Relaxed structures from a DFT study of Si3Ge (P-4m2) with P on 6.25% of the Ge sites (7.5×10²⁰ cm⁻³); ordered alloy, periodic array of neutral dopants, at the undoped r2SCAN lattice

They can include metastable forms, forms that only their symmetry keeps from distorting, and reference structures, such as a clean host or a free molecule. Many lattices were held, and may come from another functional.

A doped cell (15 Ge, 1 P and 48 Si atoms), relaxed in r2SCAN on the undoped crystal's lattice:
64
Lattice="0 0 -10.9852 7.7711 7.7711 5.4926 7.7711 -7.7711 -5.4926" pbc="T T T"
Si 7.771 -5.866 -15.103
Si 5.843 -3.898 -12.405
Si 9.699 -3.898 -12.405
Ge 7.771 -3.888 -10.986
Ge 3.874 -0.001 -10.968
Ge 7.771 -0.003 -10.983
Ge 11.667 -0.001 -10.968
Si 7.771 -5.827 -9.58
Si 3.897 -1.954 -9.586
Si 11.645 -1.954 -9.586
Si 7.771 -1.946 -9.581
Si 7.771 1.941 -9.582
Si 3.897 1.951 -9.584
Si 11.645 1.951 -9.585
Si 1.949 -1.924 -8.257
Si 13.593 -1.924 -8.257
Si 1.949 1.92 -8.257
Si 13.593 1.92 -8.257
Si 5.849 -5.824 -8.217
Si 9.693 -5.824 -8.217
Si 5.832 -1.941 -8.237
Si 9.71 -1.941 -8.237
Si 5.833 1.937 -8.237
Si 9.71 1.937 -8.237
Si 5.819 -3.875 -6.889
Si 9.724 -3.875 -6.889
Si 1.946 -0.002 -6.893
Si 5.827 -0.002 -6.893
Si 9.715 -0.002 -6.892
Si 13.597 -0.002 -6.894
Si 5.819 3.871 -6.889
Si 9.722 3.871 -6.888
Ge 3.867 -3.868 -5.491
Ge 7.771 -3.898 -5.505
Ge 3.885 -0.003 -5.488
Ge 7.771 -0.003 -5.491
Ge 11.658 -0.002 -5.488
Ge 3.867 3.864 -5.491
Ge 7.77 3.894 -5.504
Ge 11.675 3.864 -5.491
P 7.771 7.769 -5.491
Si 7.771 -1.954 -4.081
Si 3.874 -1.93 -4.069
Si 11.668 -1.93 -4.068
Si 3.875 1.926 -4.069
Si 7.771 1.95 -4.081
Si 11.667 1.926 -4.069
Si 7.771 5.863 -4.117
Si 5.826 -1.946 -2.744
Si 9.716 -1.947 -2.744
Si 5.826 1.943 -2.744
Si 9.716 1.943 -2.744
Si 1.906 -0.001 -1.371
Si 5.819 -0.002 -1.407
Si 9.723 -0.002 -1.407
Si 13.636 -0.001 -1.371
Si 5.843 3.895 -1.419
Si 9.7 3.895 -1.419
Ge 3.904 3.903 0.002
Ge 7.771 3.885 -0.001
Ge 7.771 7.769 0.002
Si 7.771 5.823 1.406
Si 5.849 5.821 2.769
Si 9.693 5.82 2.769
